Relaxed surfaces of BaLaAuS3 (Cmcm)

Miller indices refer to the conventional cell with roughly a = 4.2 Å, b = 13.9 Å, c = 10.8 Å. A slab's termination, or an adsorbate's site, needn't be the most stable one. Unless it was free, the lattice is the bulk crystal's, which may come from another functional.

A (130) slab (8 Au, 8 Ba, 8 La and 24 S atoms), relaxed in r2SCAN+rVV10:
48
Lattice="9.2952 0 0 0 10.6868 0 0 0 27.5215" pbc="T T F"
S 2.81 2.672 8.323
Au 5.295 2.672 8.34
Ba 8.916 2.672 8.538
S 6.459 0.61 8.853
S 6.459 4.733 8.853
La 3.686 0.025 9.242
La 3.686 5.319 9.242
S 0.824 5.759 9.361
S 0.824 10.271 9.361
Au 1.395 8.015 9.537
S 4.335 8.015 9.714
Ba 7.416 8.015 9.741
Au 2.594 2.672 10.871
S 0.005 2.672 11.538
Ba 6.196 2.672 11.549
S 3.582 0.647 11.988
S 3.582 4.696 11.988
La 0.735 5.362 12.231
La 0.735 10.668 12.231
S 7.169 6.008 12.429
S 7.169 10.022 12.429
S 1.524 8.015 12.935
Ba 4.623 8.015 12.886
Au 8.339 8.015 13.303
Au 8.859 2.672 14.219
Ba 3.28 2.672 14.636
S 6.379 2.672 14.587
S 0.734 0.665 15.093
S 0.734 4.679 15.093
La 7.168 0.018 15.291
La 7.168 5.325 15.291
S 4.321 5.99 15.533
S 4.321 10.04 15.533
Ba 1.707 8.015 15.973
S 7.898 8.015 15.983
Au 5.309 8.015 16.651
Ba 0.487 2.672 17.78
S 3.567 2.672 17.808
Au 6.508 2.672 17.985
S 7.079 0.416 18.161
S 7.079 4.928 18.161
La 4.217 5.368 18.28
La 4.217 10.662 18.28
S 1.444 5.953 18.668
S 1.444 10.077 18.668
Ba 8.282 8.015 18.983
Au 2.608 8.015 19.182
S 5.093 8.015 19.199

A (132) slab (8 Au, 8 Ba, 8 La and 24 S atoms), relaxed in r2SCAN+rVV10:
48
Lattice="9.2952 0 0 -3.5858 12.3438 0 0 0 28.1067" pbc="T T F"
S 3.147 3.484 7.946
Au 5.2 4.22 8.72
S 7.317 5.003 9.231
Ba 1.085 5.378 9.369
La 3.334 1.791 10.044
La 6.383 7.535 10.024
S -0.13 8.321 10.043
S 3.573 7.136 10.054
S 0.64 2.067 10.63
Au -1.324 10.37 10.582
S 5.549 10.368 10.597
Ba 2.474 9.964 10.684
S 0.035 11.898 11.904
S 4.315 3.449 12.024
Ba 7.467 3.685 12.057
Au 1.805 3.326 12.424
S 0.714 5.55 12.621
La 3.564 6.164 12.696
La -2.904 12.329 12.663
S 6.396 6.822 12.763
Au 5.478 9.224 12.823
S 7.181 0.503 13.256
Ba -0.3 8.764 13.405
S 2.824 8.85 13.474
S 1.493 1.926 14.633
Ba 4.617 2.012 14.702
S -2.864 10.272 14.851
Au 8.134 1.552 15.284
S 7.217 3.953 15.343
La 0.753 4.611 15.411
La 3.635 10.791 15.444
S 3.603 5.226 15.486
Au 2.512 7.449 15.683
Ba 6.146 7.09 16.049
S 0.002 7.326 16.083
S 0.696 11.221 16.202
Ba 1.843 0.811 17.422
Au 5.641 0.405 17.525
S 8.063 0.407 17.51
S 3.677 8.708 17.477
S 4.447 2.454 18.064
La 7.229 3.24 18.083
S 0.744 3.639 18.053
La 0.983 8.984 18.063
Ba 3.232 5.397 18.738
S 6.295 5.773 18.875
Au -0.883 6.555 19.387
S 1.17 7.291 20.161

A (011) slab (6 Au, 6 Ba, 6 La and 18 S atoms), relaxed in r2SCAN+rVV10:
36
Lattice="4.206 0 0 0 17.3379 0 0 0 28.9984" pbc="T T F"
Au 0 0.009 8.282
S 2.103 1.21 8.622
S 0 14.834 8.772
S 2.103 5.564 9.556
La 2.103 16.036 10.194
Ba 0 2.848 10.254
La 0 7.435 10.276
S 2.103 9.426 10.28
Ba 0 11.856 10.477
S 2.103 13.625 11.799
Au 2.103 5.352 11.991
S 0 17.24 12.032
S 2.103 3.032 12.837
Au 0 14.865 12.754
S 0 6.664 12.974
S 0 10.903 13.745
Ba 2.103 17.241 14.436
La 0 4.164 14.499
La 2.103 12.833 14.499
Ba 2.103 8.424 14.563
S 0 14.762 15.254
S 0 1.664 16.024
S 2.103 5.295 16.162
Au 0 10.8 16.244
Au 2.103 2.975 17.008
S 0 8.425 16.966
S 2.103 12.04 17.2
Ba 0 13.809 18.521
La 0 0.893 18.722
Ba 0 5.479 18.744
S 2.103 16.239 18.719
La 2.103 9.629 18.804
S 2.103 2.763 19.442
S 0 10.831 20.227
S 2.103 7.117 20.376
Au 0 8.318 20.716

A (010) slab (8 Au, 8 Ba, 8 La and 24 S atoms), relaxed in r2SCAN+rVV10:
48
Lattice="8.4119 0 0 0 10.6868 0 0 0 29.5363" pbc="T T F"
Ba 8.327 2.672 8.34
Ba 2.069 8.015 8.503
S 2.013 0.48 9.33
S 2.013 4.863 9.33
S 6.417 0.541 9.461
S 6.417 4.802 9.461
Au 2.558 2.672 10.287
S 4.279 8.015 10.314
S 8.343 8.015 10.405
Au 5.878 2.672 10.459
La 4.231 5.38 11.305
La 4.231 10.651 11.305
La -0.001 5.345 11.483
La -0.001 10.685 11.483
Au 2.012 8.015 11.893
Au 6.292 8.015 11.992
S 4.142 2.672 12.276
S 0.038 2.672 12.369
S 2.177 5.982 13.32
S 6.266 5.952 13.327
S 2.177 10.049 13.32
S 6.266 10.078 13.327
Ba 2.092 2.672 14.646
Ba 6.309 2.672 14.627
Ba 0.011 8.015 14.891
Ba 4.206 8.015 14.909
S 4.249 0.608 16.21
S 8.338 0.638 16.216
S 4.249 4.735 16.21
S 8.338 4.705 16.216
S 2.065 8.015 17.167
S 6.373 8.015 17.26
Au 4.223 2.672 17.544
Au 0.091 2.672 17.643
La 2.104 0.002 18.053
La 2.104 5.342 18.053
La 6.283 0.036 18.231
La 6.283 5.307 18.231
S 2.172 2.672 19.132
Au 4.637 8.015 19.077
S 6.236 2.672 19.222
Au 7.957 8.015 19.249
S 4.098 5.885 20.075
S 4.098 10.145 20.075
S 0.09 5.823 20.206
S 0.09 10.207 20.206
Ba 0.034 2.672 21.033
Ba 2.188 8.015 21.196

A (001) slab (4 Au, 4 Ba, 4 La and 12 S atoms), relaxed in r2SCAN+rVV10 with the first 6 atoms held:
24
Lattice="4.206 0 0 0 13.6527 0 0 0 26.4868" pbc="T T F"
S 0 1.072 13.243
Ba 2.103 3.371 13.243
Au 0 6.359 13.243
S 2.103 7.898 13.243
Ba 0 10.198 13.243
Au 2.103 13.186 13.243
S 2.103 5.751 7.729
Au 0 6.983 8.139
Ba 0 3.639 8.493
S 2.103 1.551 9.547
S 0 8.728 9.891
La 2.103 6.991 10.467
La 0 13.587 10.663
S 0 4.875 11.257
S 2.103 11.727 11.252
S 0 4.901 15.235
S 2.103 11.701 15.23
La 2.103 6.761 15.823
La 0 0.165 16.02
S 2.103 1.902 16.596
S 0 8.378 16.94
Ba 2.103 10.465 17.994
Au 2.103 0.156 18.348
S 0 12.577 18.757

A (130) slab (12 Au, 12 Ba, 12 La and 36 S atoms), relaxed in r2SCAN+rVV10 with the first 24 atoms held:
72
Lattice="9.2952 0 0 0 10.6868 0 0 0 33.6992" pbc="T T F"
Au 8.942 2.672 14.078
Ba 3.268 2.672 14.561
S 6.384 2.672 14.578
S 0.716 0.65 15.066
S 0.716 4.694 15.066
La 7.172 0 15.305
La 7.172 5.343 15.305
S 4.332 5.993 15.544
S 4.332 10.037 15.544
Ba 1.78 8.015 16.049
S 7.959 8.015 16.033
Au 5.401 8.015 16.533
Au 6.087 2.672 17.166
Ba 0.414 2.672 17.65
S 3.53 2.672 17.666
S 7.157 0.65 18.155
S 7.157 4.694 18.155
La 4.317 0 18.394
La 4.317 5.343 18.394
S 1.477 5.993 18.633
S 1.477 10.037 18.633
S 5.104 8.015 19.122
Ba 8.22 8.015 19.138
Au 2.547 8.015 19.622
S 2.802 2.672 8.291
Au 5.273 2.672 8.327
Ba 8.909 2.672 8.524
S 6.457 0.62 8.858
S 6.457 4.724 8.858
La 3.681 0.019 9.224
La 3.681 5.324 9.224
S 0.82 5.759 9.346
S 0.82 10.271 9.346
Au 1.38 8.015 9.521
S 4.331 8.015 9.708
Ba 7.405 8.015 9.761
Au 2.615 2.672 10.829
S 0.001 2.672 11.515
Ba 6.191 2.672 11.534
S 3.577 0.649 11.967
S 3.577 4.695 11.967
La 0.729 5.381 12.224
La 0.729 10.649 12.224
S 7.169 6.012 12.438
S 7.169 10.019 12.438
Ba 4.618 8.015 12.907
S 1.526 8.015 12.977
Au 8.343 8.015 13.327
Au 3.145 2.672 20.372
S 0.667 2.672 20.722
Ba 6.871 2.672 20.792
S 4.319 0.668 21.261
S 4.319 4.675 21.261
La 1.464 0.037 21.475
La 1.464 5.306 21.475
S 7.912 5.992 21.732
S 7.912 10.038 21.732
S 2.193 8.015 22.185
Ba 5.297 8.015 22.165
Au 8.873 8.015 22.87
Ba 4.084 2.672 23.938
S 7.158 2.672 23.991
Au 0.814 2.672 24.178
S 1.374 0.416 24.353
S 1.374 4.928 24.353
La 7.808 5.363 24.475
La 7.808 10.667 24.475
S 5.032 5.963 24.841
S 5.032 10.067 24.841
Ba 2.579 8.015 25.175
Au 6.216 8.015 25.373
S 8.687 8.015 25.408
